Relaxed structures from a DFT study of Si substituting for Al at the (112)[1-10] symmetric tilt grain boundary in θ-CuAl2

They can include metastable forms and reference structures, such as a clean host or a free molecule. Learned potentials proposed many of the starting structures, and made any amorphous part.

A periodic cell (Al91Cu46Si), relaxed in r2SCAN with the first 26 atoms held:
138
Lattice="8.4873 4.8752 0 0 9.7504 0 0 0 24.1337" pbc="T T T"
Cu 2.206 10.492 0.028
Al 5.259 6.214 0.235
Cu 5.397 8.657 0.212
Al 5.373 11.349 0.301
Al 1.018 3.475 0.866
Al 1.043 8.431 1.056
Cu 7.33 7.245 1.544
Cu 3.241 7.186 1.645
Cu 7.439 12.091 1.563
Cu 3.236 2.311 1.651
Al 3.938 4.649 1.85
Al 6.684 4.675 1.794
Al 3.839 9.618 1.832
Al 6.823 9.653 1.849
Cu 1.075 7.252 22.241
Cu 5.279 7.357 22.188
Al 4.603 9.841 22.171
Cu 5.276 12.266 22.185
Cu 1.073 2.346 22.286
Al 7.438 8.477 22.813
Al 7.352 13.242 23.09
Al 3.236 3.047 23.456
Al 3.141 7.976 23.458
Al 8.261 5.855 23.911
Al 8.46 10.733 23.936
Cu 2.489 5.522 24.067
Al 1.088 1.11 2.41
Al 1.132 5.881 2.396
Al 5.325 7.292 3.09
Al 5.346 12.124 3.077
Cu 7.455 6.036 3.744
Al 2.426 3.532 3.829
Cu 3.234 6.001 3.819
Al 2.442 8.405 3.83
Al 8.254 8.424 3.784
Cu 3.225 10.892 3.837
Cu 7.491 10.927 3.799
Al 8.255 13.326 3.771
Al 5.355 4.728 4.461
Al 5.353 9.608 4.471
Al 1.098 1.223 5.222
Al 1.119 6.087 5.225
Al 4.001 2.374 5.907
Cu 3.232 4.804 5.91
Cu 7.479 4.841 5.853
Al 4.004 7.249 5.899
Al 6.723 7.276 5.866
Cu 3.233 9.691 5.908
Cu 7.475 9.709 5.866
Al 6.708 12.157 5.877
Al 1.104 3.562 6.538
Al 1.112 8.436 6.519
Al 5.358 4.897 7.278
Al 5.363 9.789 7.312
Al 8.273 6.119 7.947
Al 8.301 11.017 7.918
Cu 3.222 3.613 8.004
Al 2.462 6.067 7.998
Cu 3.242 8.48 7.988
Cu 7.492 8.521 7.957
Al 2.447 10.946 7.994
Cu 7.498 13.387 7.955
Al 5.364 7.235 8.608
Al 5.362 12.135 8.634
Al 1.121 8.638 9.315
Al 1.091 3.718 9.354
Al 6.641 4.955 9.814
Al 6.801 9.907 9.856
Al 3.993 9.713 9.993
Cu 3.203 2.358 10.13
Al 3.84 4.798 10.106
Cu 3.227 7.265 10.119
Cu 7.42 7.346 10.161
Cu 7.445 12.311 10.252
Al 1.063 6.158 10.848
Al 1.136 1.421 11.094
Al 5.366 6.631 11.4
Al 5.259 11.63 11.388
Si 0.296 8.857 11.752
Al 8.441 8.762 11.878
Cu 5.921 9.125 11.956
Cu 6.46 4.113 12.135
Cu 3.123 6.002 12.313
Al 3.274 8.444 12.278
Al 3.104 3.302 12.376
Al 7.426 11.13 12.985
Al 7.447 6.204 13.16
Cu 1.131 7.447 13.488
Cu 1.045 2.554 13.624
Cu 5.25 7.462 13.708
Cu 5.248 12.343 13.711
Al 1.818 9.975 13.845
Al 1.59 5.016 13.856
Al 4.715 5.02 13.857
Al 4.558 10.001 13.918
Al 7.341 8.753 14.479
Al 7.388 13.521 14.511
Al 3.14 7.343 15.094
Al 3.135 2.519 15.152
Al 0.228 1.312 15.826
Cu 0.994 3.729 15.845
Al 0.229 6.221 15.845
Cu 1.031 8.594 15.773
Cu 5.241 3.755 15.902
Al 6.035 6.236 15.901
Cu 5.238 8.633 15.882
Al 6.056 11.111 15.898
Al 3.125 5.052 16.518
Al 3.124 9.9 16.517
Al 7.365 8.544 17.292
Al 7.38 13.413 17.291
Al 1.774 2.477 17.928
Cu 1.011 4.919 17.93
Al 1.768 7.359 17.912
Cu 1.004 9.791 17.896
Cu 5.247 4.946 17.974
Al 4.476 7.387 17.967
Cu 5.248 9.83 17.972
Al 4.475 12.263 17.97
Al 7.379 6.197 18.585
Al 7.38 11.069 18.597
Al 3.12 9.728 19.349
Al 3.13 4.857 19.367
Cu 1.002 1.235 20.008
Al 0.2 3.616 19.99
Cu 1.004 6.119 20.01
Al 0.218 8.502 19.99
Al 6.037 3.684 20.051
Cu 5.256 6.155 20.052
Al 6.023 8.569 20.061
Cu 5.253 11.014 20.067
Al 3.124 2.503 20.69
Al 3.129 7.395 20.683
Al 7.383 5.94 21.375
Al 7.394 10.928 21.398
Al 1.726 4.749 21.907
Al 1.755 9.657 21.92
Al 4.543 4.928 22.077

A periodic cell (Al91Cu46Si), relaxed in r2SCAN with the first 26 atoms held:
138
Lattice="8.4873 4.8752 0 0 9.7504 0 0 0 24.1337" pbc="T T T"
Cu 2.206 10.492 0.028
Al 5.259 6.214 0.235
Cu 5.397 8.657 0.212
Al 5.373 11.349 0.301
Al 1.018 3.475 0.866
Al 1.043 8.431 1.056
Cu 7.33 7.245 1.544
Cu 3.241 7.186 1.645
Cu 7.439 12.091 1.563
Cu 3.236 2.311 1.651
Al 3.938 4.649 1.85
Al 6.684 4.675 1.794
Al 3.839 9.618 1.832
Al 6.823 9.653 1.849
Cu 1.075 7.252 22.241
Cu 5.279 7.357 22.188
Al 4.603 9.841 22.171
Cu 5.276 12.266 22.185
Cu 1.073 2.346 22.286
Al 7.438 8.477 22.813
Al 7.352 13.242 23.09
Al 3.236 3.047 23.456
Al 3.141 7.976 23.458
Al 8.261 5.855 23.911
Al 8.46 10.733 23.936
Cu 2.489 5.522 24.067
Al 1.086 1.108 2.41
Al 1.129 5.883 2.397
Al 5.322 7.296 3.088
Al 5.344 12.126 3.078
Cu 7.448 6.041 3.743
Al 2.42 3.537 3.83
Cu 3.23 6.007 3.819
Al 2.441 8.408 3.834
Al 8.247 8.427 3.788
Cu 3.22 10.892 3.84
Cu 7.489 10.929 3.799
Al 8.255 13.329 3.769
Al 5.347 4.734 4.464
Al 5.346 9.611 4.472
Al 1.093 1.226 5.221
Al 1.112 6.1 5.228
Cu 7.471 4.847 5.845
Al 3.99 2.385 5.907
Cu 3.223 4.815 5.913
Al 3.984 7.257 5.921
Al 6.699 7.28 5.863
Cu 3.224 9.695 5.922
Cu 7.466 9.717 5.868
Al 6.698 12.163 5.864
Al 1.099 3.571 6.533
Al 1.102 8.441 6.525
Al 5.349 4.923 7.292
Al 5.345 9.784 7.307
Al 8.267 6.131 7.927
Cu 7.474 8.515 7.948
Al 8.278 11.015 7.926
Cu 7.468 13.394 7.939
Cu 3.224 3.631 8.013
Al 2.456 6.083 8.009
Cu 3.226 8.5 8.03
Al 2.446 10.959 8
Al 5.338 7.247 8.639
Al 5.347 12.13 8.61
Al 1.083 3.708 9.328
Al 1.074 8.681 9.291
Al 6.712 4.962 9.843
Al 6.717 9.876 9.828
Cu 3.203 2.373 10.13
Al 3.856 4.808 10.124
Al 3.887 9.709 10.107
Cu 3.184 7.291 10.175
Cu 7.405 7.37 10.166
Cu 7.402 12.272 10.208
Al 1.035 6.129 10.738
Al 1.111 1.389 10.997
Al 5.361 6.633 11.393
Al 5.259 11.605 11.383
Al 0.222 8.772 11.819
Al 0.018 3.884 11.856
Cu 6.014 9.116 12.01
Cu 6.288 4.139 12.096
Cu 3.094 6.068 12.332
Al 3.115 3.288 12.37
Si 3.334 8.438 12.357
Al 7.487 11.162 12.915
Al 7.437 6.203 13.129
Cu 1.053 2.529 13.614
Cu 1.186 7.401 13.588
Cu 5.222 7.451 13.704
Cu 5.254 12.321 13.713
Al 1.799 9.931 13.798
Al 1.634 4.976 13.885
Al 4.646 5.007 13.905
Al 4.568 9.989 13.927
Al 7.353 8.756 14.458
Al 7.404 13.519 14.468
Al 3.138 2.499 15.13
Al 3.167 7.318 15.211
Al 0.238 1.302 15.817
Cu 0.999 3.702 15.85
Al 0.249 6.205 15.845
Cu 1.046 8.595 15.785
Cu 5.267 3.733 15.9
Al 6.048 6.226 15.898
Cu 5.258 8.632 15.883
Al 6.081 11.104 15.906
Al 3.138 4.993 16.544
Al 3.14 9.902 16.512
Al 7.374 8.531 17.286
Al 7.398 13.405 17.28
Al 1.784 2.468 17.929
Cu 1.015 4.91 17.929
Al 1.78 7.35 17.926
Cu 1.02 9.785 17.896
Cu 5.263 4.936 17.974
Al 4.494 7.38 17.969
Cu 5.258 9.824 17.975
Al 4.487 12.255 17.973
Al 7.389 6.188 18.582
Al 7.389 11.061 18.594
Al 3.139 4.85 19.373
Al 3.131 9.729 19.352
Cu 1.007 1.232 20.005
Al 0.205 3.611 19.989
Cu 1.008 6.113 20.01
Al 0.223 8.499 19.989
Al 6.045 3.681 20.053
Cu 5.264 6.151 20.052
Al 6.03 8.567 20.066
Cu 5.263 11.013 20.07
Al 3.127 2.499 20.689
Al 3.134 7.392 20.682
Al 7.388 5.938 21.373
Al 7.399 10.924 21.399
Al 1.727 4.747 21.909
Al 1.756 9.656 21.92
Al 4.546 4.928 22.077

A periodic cell (Al91Cu46Si), relaxed in r2SCAN with the first 26 atoms held:
138
Lattice="8.4873 4.8752 0 0 9.7504 0 0 0 24.1337" pbc="T T T"
Cu 2.206 10.492 0.028
Al 5.259 6.214 0.235
Cu 5.397 8.657 0.212
Al 5.373 11.349 0.301
Al 1.018 3.475 0.866
Al 1.043 8.431 1.056
Cu 7.33 7.245 1.544
Cu 3.241 7.186 1.645
Cu 7.439 12.091 1.563
Cu 3.236 2.311 1.651
Al 3.938 4.649 1.85
Al 6.684 4.675 1.794
Al 3.839 9.618 1.832
Al 6.823 9.653 1.849
Cu 1.075 7.252 22.241
Cu 5.279 7.357 22.188
Al 4.603 9.841 22.171
Cu 5.276 12.266 22.185
Cu 1.073 2.346 22.286
Al 7.438 8.477 22.813
Al 7.352 13.242 23.09
Al 3.236 3.047 23.456
Al 3.141 7.976 23.458
Al 8.261 5.855 23.911
Al 8.46 10.733 23.936
Cu 2.489 5.522 24.067
Al 1.089 1.11 2.41
Al 1.132 5.882 2.398
Al 5.324 7.292 3.09
Al 5.348 12.127 3.078
Cu 7.455 6.04 3.744
Al 2.426 3.535 3.833
Cu 3.235 6.002 3.819
Al 2.445 8.404 3.83
Al 8.253 8.428 3.789
Cu 3.227 10.894 3.838
Cu 7.493 10.925 3.8
Al 8.259 13.326 3.77
Al 5.357 4.731 4.467
Al 5.359 9.609 4.469
Al 1.101 1.224 5.221
Al 1.121 6.095 5.228
Cu 7.481 4.842 5.848
Al 4.01 2.38 5.903
Cu 3.238 4.81 5.915
Al 4.006 7.249 5.902
Al 6.72 7.279 5.875
Cu 3.235 9.691 5.906
Cu 7.481 9.717 5.878
Al 6.719 12.162 5.875
Al 1.116 3.566 6.539
Al 1.106 8.437 6.524
Al 5.374 4.922 7.302
Al 5.356 9.779 7.298
Al 8.288 6.138 7.925
Al 8.296 11.016 7.947
Cu 3.25 3.625 8.01
Al 2.465 6.064 8.005
Cu 3.226 8.475 7.985
Cu 7.505 8.517 7.965
Al 2.456 10.956 7.985
Cu 7.491 13.404 7.96
Al 5.372 7.254 8.633
Al 5.367 12.132 8.621
Al 1.107 8.689 9.32
Al 1.116 3.71 9.35
Al 6.692 9.887 9.808
Al 6.783 5.004 9.876
Al 3.921 9.704 10.005
Cu 3.224 2.367 10.122
Al 3.925 4.8 10.101
Cu 3.21 7.265 10.124
Cu 7.44 7.428 10.229
Cu 7.421 12.267 10.227
Al 1.057 6.167 10.862
Al 1.15 1.418 11.058
Al 5.353 6.689 11.384
Al 5.262 11.549 11.404
Si 0.063 3.966 11.819
Al 0.194 8.8 11.848
Cu 6.234 4.143 12.078
Cu 6.151 9.096 12.051
Cu 3.14 6.001 12.301
Al 3.197 8.44 12.289
Al 3.171 3.299 12.362
Al 7.471 11.156 12.962
Al 7.408 6.187 13.157
Cu 1.021 2.58 13.535
Cu 1.148 7.401 13.595
Cu 5.225 7.454 13.704
Cu 5.247 12.326 13.726
Al 1.793 9.991 13.848
Al 1.653 4.995 13.872
Al 4.651 5.022 13.927
Al 4.564 9.983 13.893
Al 7.339 8.742 14.457
Al 7.38 13.52 14.48
Al 3.119 2.52 15.119
Al 3.15 7.343 15.153
Al 0.221 1.319 15.827
Cu 0.984 3.711 15.823
Al 0.225 6.207 15.829
Cu 1.022 8.605 15.793
Cu 5.251 3.737 15.912
Al 6.039 6.237 15.906
Cu 5.232 8.636 15.882
Al 6.05 11.1 15.895
Al 3.121 5.022 16.525
Al 3.123 9.917 16.516
Al 7.36 8.54 17.279
Al 7.381 13.411 17.29
Al 1.77 2.476 17.916
Cu 1.003 4.917 17.914
Al 1.763 7.355 17.92
Cu 1.005 9.789 17.905
Cu 5.246 4.945 17.973
Al 4.475 7.387 17.969
Cu 5.247 9.826 17.976
Al 4.472 12.256 17.974
Al 7.377 6.197 18.587
Al 7.378 11.065 18.593
Al 3.125 4.85 19.364
Al 3.121 9.73 19.351
Cu 1.002 1.237 20.008
Al 0.202 3.615 19.984
Cu 1 6.113 20.007
Al 0.214 8.5 19.994
Al 6.034 3.683 20.052
Cu 5.254 6.152 20.052
Al 6.026 8.566 20.062
Cu 5.253 11.014 20.068
Al 3.123 2.504 20.688
Al 3.127 7.391 20.683
Al 7.383 5.942 21.375
Al 7.393 10.926 21.398
Al 1.724 4.748 21.908
Al 1.757 9.657 21.918
Al 4.541 4.928 22.079

A periodic cell (Al91Cu46Si), relaxed in r2SCAN with the first 26 atoms held:
138
Lattice="8.4873 4.8752 0 0 9.7504 0 0 0 24.1337" pbc="T T T"
Cu 2.206 10.492 0.028
Al 5.259 6.214 0.235
Cu 5.397 8.657 0.212
Al 5.373 11.349 0.301
Al 1.018 3.475 0.866
Al 1.043 8.431 1.056
Cu 7.33 7.245 1.544
Cu 3.241 7.186 1.645
Cu 7.439 12.091 1.563
Cu 3.236 2.311 1.651
Al 3.938 4.649 1.85
Al 6.684 4.675 1.794
Al 3.839 9.618 1.832
Al 6.823 9.653 1.849
Cu 1.075 7.252 22.241
Cu 5.279 7.357 22.188
Al 4.603 9.841 22.171
Cu 5.276 12.266 22.185
Cu 1.073 2.346 22.286
Al 7.438 8.477 22.813
Al 7.352 13.242 23.09
Al 3.236 3.047 23.456
Al 3.141 7.976 23.458
Al 8.261 5.855 23.911
Al 8.46 10.733 23.936
Cu 2.489 5.522 24.067
Al 1.089 1.108 2.409
Al 1.13 5.881 2.397
Al 5.324 7.294 3.09
Al 5.347 12.125 3.075
Cu 7.455 6.039 3.742
Al 2.427 3.535 3.829
Cu 3.233 6.003 3.816
Al 2.444 8.406 3.83
Al 8.254 8.427 3.786
Cu 3.225 10.895 3.834
Cu 7.493 10.928 3.8
Al 8.258 13.327 3.768
Al 5.356 4.731 4.462
Al 5.357 9.613 4.47
Al 1.1 1.224 5.22
Al 1.12 6.094 5.228
Cu 7.481 4.841 5.846
Al 4.009 2.38 5.897
Cu 3.236 4.812 5.909
Al 4.004 7.252 5.897
Al 6.718 7.277 5.866
Cu 3.237 9.694 5.905
Cu 7.478 9.713 5.87
Al 6.713 12.159 5.872
Al 1.11 3.569 6.534
Al 1.114 8.437 6.519
Al 5.37 4.907 7.294
Al 5.36 9.778 7.308
Al 8.276 6.121 7.93
Al 8.283 11.006 7.942
Cu 7.495 13.393 7.95
Cu 3.238 3.623 7.994
Al 2.465 6.071 7.997
Cu 3.241 8.48 7.987
Cu 7.492 8.516 7.953
Al 2.455 10.955 7.978
Al 5.37 7.236 8.621
Al 5.374 12.13 8.607
Al 1.106 3.708 9.338
Al 1.122 8.683 9.296
Al 6.743 4.951 9.878
Al 6.748 9.853 9.87
Al 3.949 9.718 10.009
Cu 3.22 2.379 10.107
Al 3.908 4.806 10.095
Cu 3.235 7.277 10.129
Cu 7.451 7.348 10.147
Cu 7.458 12.266 10.216
Al 1.097 6.127 10.764
Al 1.158 1.401 11.032
Al 5.267 11.633 11.344
Al 5.395 6.688 11.391
Al 0.311 8.78 11.829
Al 8.476 8.758 11.872
Cu 6.372 4.067 12.144
Cu 5.954 9.25 12.121
Cu 3.151 5.996 12.301
Al 3.296 8.452 12.314
Al 3.114 3.291 12.356
Al 7.545 11.204 12.851
Al 7.454 6.171 13.156
Cu 1.06 2.534 13.621
Cu 1.222 7.41 13.613
Cu 5.263 7.442 13.712
Cu 5.236 12.225 13.707
Al 1.661 4.986 13.888
Al 4.694 4.978 13.882
Al 1.852 9.972 13.896
Si 4.47 9.965 14.008
Al 7.38 8.763 14.458
Al 7.405 13.47 14.494
Al 3.131 2.524 15.157
Al 3.173 7.293 15.188
Al 0.234 1.312 15.84
Al 0.243 6.205 15.842
Cu 1.043 8.592 15.811
Cu 0.997 3.714 15.858
Cu 5.268 3.715 15.893
Al 6.044 6.221 15.894
Cu 5.24 8.646 15.856
Al 6.066 11.081 15.891
Al 3.136 4.994 16.542
Al 3.126 9.906 16.548
Al 7.365 8.541 17.281
Al 7.389 13.404 17.293
Al 1.778 2.477 17.942
Cu 1.009 4.919 17.934
Al 1.776 7.352 17.935
Cu 1.003 9.789 17.916
Cu 5.254 4.935 17.966
Al 4.486 7.383 17.961
Cu 5.252 9.821 17.972
Al 4.477 12.247 17.962
Al 7.376 6.197 18.584
Al 7.382 11.063 18.599
Al 3.132 4.853 19.373
Al 3.125 9.73 19.364
Cu 1 1.235 20.014
Al 0.203 3.615 19.994
Cu 1.001 6.116 20.016
Al 0.214 8.5 20.002
Al 6.034 3.683 20.052
Cu 5.257 6.149 20.05
Al 6.027 8.565 20.061
Cu 5.256 11.013 20.067
Al 3.124 2.502 20.691
Al 3.13 7.39 20.686
Al 7.382 5.936 21.376
Al 7.392 10.926 21.4
Al 1.724 4.748 21.911
Al 1.753 9.657 21.924
Al 4.542 4.928 22.079

A periodic cell (Al91Cu46Si), relaxed in r2SCAN with the first 26 atoms held:
138
Lattice="8.4873 4.8752 0 0 9.7504 0 0 0 24.1337" pbc="T T T"
Cu 2.206 10.492 0.028
Al 5.259 6.214 0.235
Cu 5.397 8.657 0.212
Al 5.373 11.349 0.301
Al 1.018 3.475 0.866
Al 1.043 8.431 1.056
Cu 7.33 7.245 1.544
Cu 3.241 7.186 1.645
Cu 7.439 12.091 1.563
Cu 3.236 2.311 1.651
Al 3.938 4.649 1.85
Al 6.684 4.675 1.794
Al 3.839 9.618 1.832
Al 6.823 9.653 1.849
Cu 1.075 7.252 22.241
Cu 5.279 7.357 22.188
Al 4.603 9.841 22.171
Cu 5.276 12.266 22.185
Cu 1.073 2.346 22.286
Al 7.438 8.477 22.813
Al 7.352 13.242 23.09
Al 3.236 3.047 23.456
Al 3.141 7.976 23.458
Al 8.261 5.855 23.911
Al 8.46 10.733 23.936
Cu 2.489 5.522 24.067
Al 1.088 1.107 2.408
Al 1.13 5.881 2.398
Al 5.322 7.29 3.087
Al 5.346 12.127 3.077
Cu 7.452 6.039 3.742
Al 2.426 3.536 3.828
Cu 3.229 6 3.817
Al 2.438 8.404 3.83
Al 8.254 8.426 3.783
Cu 3.222 10.894 3.838
Cu 7.492 10.927 3.798
Al 8.255 13.326 3.769
Al 5.349 4.731 4.462
Al 5.354 9.609 4.457
Al 1.092 1.223 5.218
Al 1.116 6.095 5.233
Cu 7.475 4.839 5.845
Al 3.997 2.376 5.908
Cu 3.224 4.81 5.919
Al 3.99 7.251 5.905
Al 6.707 7.273 5.86
Cu 3.223 9.691 5.909
Cu 7.478 9.711 5.866
Al 6.707 12.155 5.869
Al 1.095 3.564 6.532
Al 1.097 8.435 6.526
Al 5.355 4.891 7.285
Al 5.353 9.785 7.267
Al 8.261 6.118 7.938
Cu 7.469 13.382 7.949
Cu 3.219 3.61 8.015
Al 2.435 6.072 7.998
Cu 3.231 8.502 8.003
Cu 7.467 8.507 7.955
Al 2.436 10.94 7.994
Al 8.236 10.992 7.976
Al 5.361 7.209 8.601
Al 5.355 12.135 8.614
Al 1.087 3.688 9.325
Al 1.065 8.661 9.295
Al 6.556 9.808 9.817
Al 6.733 4.956 9.864
Si 3.882 9.726 9.98
Cu 3.201 2.321 10.129
Al 3.881 4.786 10.104
Cu 3.225 7.286 10.105
Cu 7.401 7.383 10.191
Cu 7.364 12.216 10.238
Al 1.07 6.16 10.727
Al 1.096 1.38 11.022
Al 5.351 6.658 11.39
Al 5.206 11.502 11.427
Al 0.096 3.914 11.844
Al 0.221 8.756 11.829
Cu 6.278 4.112 12.095
Cu 6.151 9.082 12.127
Al 3.262 8.512 12.23
Cu 3.103 6.04 12.287
Al 3.12 3.287 12.369
Al 7.493 11.181 12.897
Al 7.449 6.211 13.096
Cu 1.058 2.547 13.632
Cu 1.183 7.4 13.599
Cu 5.229 7.439 13.713
Cu 5.252 12.326 13.728
Al 1.694 4.992 13.922
Al 4.649 5.015 13.894
Al 1.81 9.963 13.856
Al 4.564 9.989 13.931
Al 7.367 8.757 14.464
Al 7.402 13.525 14.466
Al 3.142 2.512 15.151
Al 3.165 7.335 15.167
Al 0.233 1.311 15.829
Al 0.236 6.211 15.846
Cu 1.036 8.597 15.799
Cu 0.994 3.711 15.86
Cu 5.265 3.746 15.906
Al 6.047 6.227 15.899
Cu 5.255 8.628 15.884
Al 6.065 11.107 15.905
Al 3.134 5.018 16.54
Al 3.137 9.902 16.526
Al 7.368 8.539 17.29
Al 7.394 13.411 17.282
Al 1.782 2.474 17.934
Cu 1.012 4.917 17.933
Al 1.776 7.354 17.926
Cu 1.014 9.789 17.906
Cu 5.259 4.941 17.976
Al 4.487 7.384 17.97
Cu 5.254 9.826 17.976
Al 4.484 12.258 17.973
Al 7.385 6.194 18.586
Al 7.385 11.067 18.595
Al 3.135 4.854 19.372
Al 3.129 9.729 19.355
Cu 1.005 1.234 20.01
Al 0.204 3.614 19.992
Cu 1.005 6.115 20.013
Al 0.22 8.501 19.994
Al 6.041 3.683 20.054
Cu 5.261 6.151 20.054
Al 6.028 8.567 20.065
Cu 5.26 11.014 20.071
Al 3.127 2.501 20.689
Al 3.132 7.392 20.685
Al 7.386 5.941 21.375
Al 7.396 10.927 21.4
Al 1.726 4.748 21.91
Al 1.756 9.657 21.922
Al 4.544 4.927 22.078

A periodic cell (Al91Cu46Si), relaxed in r2SCAN with the first 26 atoms held:
138
Lattice="8.4873 4.8752 0 0 9.7504 0 0 0 24.1337" pbc="T T T"
Cu 2.206 10.492 0.028
Al 5.259 6.214 0.235
Cu 5.397 8.657 0.212
Al 5.373 11.349 0.301
Al 1.018 3.475 0.866
Al 1.043 8.431 1.056
Cu 7.33 7.245 1.544
Cu 3.241 7.186 1.645
Cu 7.439 12.091 1.563
Cu 3.236 2.311 1.651
Al 3.938 4.649 1.85
Al 6.684 4.675 1.794
Al 3.839 9.618 1.832
Al 6.823 9.653 1.849
Cu 1.075 7.252 22.241
Cu 5.279 7.357 22.188
Al 4.603 9.841 22.171
Cu 5.276 12.266 22.185
Cu 1.073 2.346 22.286
Al 7.438 8.477 22.813
Al 7.352 13.242 23.09
Al 3.236 3.047 23.456
Al 3.141 7.976 23.458
Al 8.261 5.855 23.911
Al 8.46 10.733 23.936
Cu 2.489 5.522 24.067
Al 1.085 1.108 2.405
Al 1.131 5.877 2.394
Al 5.323 7.285 3.086
Al 5.348 12.119 3.076
Cu 7.454 6.032 3.744
Al 2.423 3.527 3.82
Cu 3.23 5.997 3.818
Al 2.44 8.397 3.828
Al 8.252 8.42 3.779
Cu 3.219 10.885 3.833
Cu 7.494 10.92 3.799
Al 8.256 13.318 3.767
Al 5.355 4.726 4.459
Al 5.351 9.602 4.458
Al 1.099 1.203 5.213
Al 1.117 6.079 5.224
Cu 7.477 4.825 5.844
Al 4.001 2.36 5.892
Cu 3.24 4.787 5.899
Al 4.014 7.24 5.891
Al 6.715 7.26 5.863
Cu 3.233 9.671 5.903
Cu 7.468 9.691 5.86
Al 6.691 12.155 5.856
Al 1.105 3.546 6.511
Al 1.107 8.419 6.531
Al 5.37 4.895 7.306
Al 5.347 9.753 7.3
Al 8.277 6.115 7.915
Al 8.247 10.989 7.881
Cu 3.247 3.584 7.989
Al 2.495 6.033 7.957
Cu 3.225 8.459 7.99
Cu 7.48 8.478 7.951
Al 2.471 10.927 7.976
Cu 7.489 13.386 7.953
Al 5.39 12.103 8.618
Al 5.359 7.222 8.657
Al 1.107 3.577 9.269
Al 1.098 8.773 9.32
Al 6.678 9.838 9.804
Al 6.8 4.989 9.894
Cu 3.236 2.322 10.116
Al 4.015 4.715 10.052
Cu 3.163 7.235 10.115
Al 3.879 9.657 10.086
Si 1.048 6.047 10.231
Cu 7.488 12.222 10.223
Cu 7.429 7.412 10.283
Al 1.159 1.418 11.106
Al 5.256 6.657 11.421
Al 5.289 11.558 11.398
Al 0.225 4.105 11.832
Al 0.236 8.759 11.879
Cu 2.763 5.791 12.031
Cu 6.266 4.146 12.094
Cu 6.188 9.102 12.057
Al 3.117 3.245 12.37
Al 3.188 8.269 12.392
Al 7.457 6.275 12.985
Al 7.459 11.217 13.054
Cu 1.048 2.578 13.638
Cu 1.138 7.423 13.696
Cu 5.29 7.494 13.735
Cu 5.229 12.367 13.718
Al 4.571 5.104 13.822
Al 1.819 9.985 13.863
Al 4.57 9.989 13.857
Al 1.753 5.031 14.032
Al 7.387 8.755 14.458
Al 7.384 13.64 14.475
Al 3.139 2.534 15.143
Al 3.18 7.396 15.204
Al 0.224 1.331 15.838
Cu 1.023 8.637 15.835
Cu 0.984 3.714 15.88
Cu 5.252 3.788 15.876
Al 0.209 6.243 15.877
Al 6.03 6.252 15.879
Cu 5.265 8.675 15.889
Al 6.035 11.136 15.874
Al 3.136 5.045 16.541
Al 3.136 9.938 16.537
Al 7.366 8.558 17.298
Al 7.374 13.434 17.286
Al 1.784 2.487 17.945
Cu 1.014 4.939 17.936
Al 1.778 7.378 17.942
Cu 1.006 9.81 17.926
Cu 5.251 4.963 17.963
Al 4.492 7.41 17.962
Cu 5.258 9.854 17.978
Al 4.484 12.281 17.961
Al 7.378 6.212 18.591
Al 7.383 11.088 18.6
Al 3.134 4.859 19.376
Al 3.129 9.745 19.359
Cu 1 1.247 20.02
Al 0.199 3.626 19.992
Al 6.034 3.693 20.048
Cu 1.003 6.125 20.017
Cu 5.255 6.163 20.049
Al 0.212 8.511 20.003
Al 6.027 8.579 20.067
Cu 5.256 11.026 20.071
Al 3.126 2.511 20.693
Al 3.13 7.403 20.685
Al 7.378 5.941 21.378
Al 7.393 10.926 21.403
Al 1.725 4.75 21.911
Al 1.756 9.659 21.924
Al 4.54 4.93 22.076
